Relaxed crystal structures

HfPdAl (Amm2), relaxed in r2SCAN:
{"group": "Amm2", "cell": {"a": 8.368, "b": 5.317, "c": 9.083}, "sites": [["Hf", "4c", 0.1815, 0, 0], ["Hf", "4c", 0.3013, 0, 0.332], ["Pd", "2a", 0, 0, 0.4964], ["Pd", "2b", 0.5, 0, 0.8301], ["Pd", "4d", 0, 0.2466, 0.2488], ["Al", "4c", 0.2456, 0, 0.6684], ["Al", "4e", 0.5, 0.2411, 0.0748]]}

NbNiAl (Imma), relaxed in r2SCAN:
{"group": "Imma", "cell": {"a": 4.885, "b": 5.025, "c": 6.84}, "sites": [["Nb", "4e", 0, 0.25, 0.6247], ["Ni", "4c", 0.25, 0.25, 0.25], ["Al", "4a", 0, 0, 0]]}
